Cr7Si (Pm-3)

Cr7Si was built from V7Ge (Pm-3; itself a constructed crystal) by replacing V by Cr, then replacing Ge by Si.

Method
Structure relaxed by r2SCAN in the program VASP. Relaxed separately: the hybrid HSE06 (our DFT code) and PBEsol (VASP).

Computing times, on virtual CPUs of a shared AMD EPYC server
Method | k-points | One run
r2SCAN (VASP) | 9×9×9 | not given
PBEsol (VASP) | 9×9×9 | not given
HSE06 (our DFT code) | 7×7×7 | 46 s on 4 CPUs
RPA@r2SCAN (VASP) | n/a | not given
One run is the wall time to compute the 8-atom cell from scratch, at fixed geometry with those k-points, plus any analysis of its bands, orbitals and charges, which differs between methods. The RPA's time for a cell covers about twenty starts of its program, on the primitive cell and several k-meshes, which count as one run.

The properties listed below are for a state with no moment on Cr. Optical values are for the mean permittivity over polarisations, from direct transitions, broadened by 0.1 eV or more, and lack excitons, local fields and phonons. They have a k-mesh of their own (16×16×16), which can leave them a few per cent off. Free electrons have Gaussian fillings of 0.2 eV here, and an assumed damping of 0.1 eV. In tests on known metals, the reflectance of orange or red light was typically 5 points off, but up to 30 in coloured ones such as copper and gold. In tests on known crystals, the index and extinction at 193 nm were typically 0.1 off, and at times 0.6. HSE06 tends to make a metal's bands too wide and its moments too large, so a GGA is often nearer to measurement. The density of states is a broadened average over interpolated bands, and can be 20% or more from the value at the Fermi level itself.

Structure
The crystal is cubic (Pm-3). Its primitive cell in fractional coordinates:
a, b, c = 4.488, 4.488, 4.488 Å; α, β, γ = 90°, 90°, 90°
Cr 0 0 0
Cr 0.251 0 0.5
Cr 0.749 0 0.5
Cr 0.5 0.251 0
Cr 0.5 0.749 0
Cr 0 0.5 0.251
Cr 0 0.5 0.749
Si 0.5 0.5 0.5

Properties
Property | Method and value
Formation energy (eV/atom) | r2SCAN gives 0.147, HSE06 gives 0.855, PBEsol gives −0.126
Volume per atom (Å³) | r2SCAN gives 11.30, HSE06 gives 11.15, PBEsol gives 11.24
Reflectance at 589 nm (%) | r2SCAN gives 64.8, PBEsol gives 65.6
Refractive index at 589 nm | r2SCAN gives 4.20, PBEsol gives 4.13
Extinction coefficient at 193 nm | r2SCAN gives 2.55, PBEsol gives 2.57
Density of states at E_F (states/eV per atom) | r2SCAN gives 0.77, HSE06 gives 0.44, PBEsol gives 0.93

It has no band gap in r2SCAN, and the states at the Fermi level are mainly Cr d. It has none in HSE06 either.

Stability
At 0 K, LDA in our DFT code finds no imaginary vibration at the zone centre. In r2SCAN it is unstable against its elements. The RPA's numerical error is about 5 meV per atom in a crystal with a clear gap and 15 in one without, or at times three times that, so it doesn't resolve smaller differences. Its formation energies count from magnetic elements whose own energies can be 0.1 to 0.2 eV per atom off. In RPA@r2SCAN (VASP), at the r2SCAN geometry, this crystal's formation energy from the elements is −0.070 eV/atom.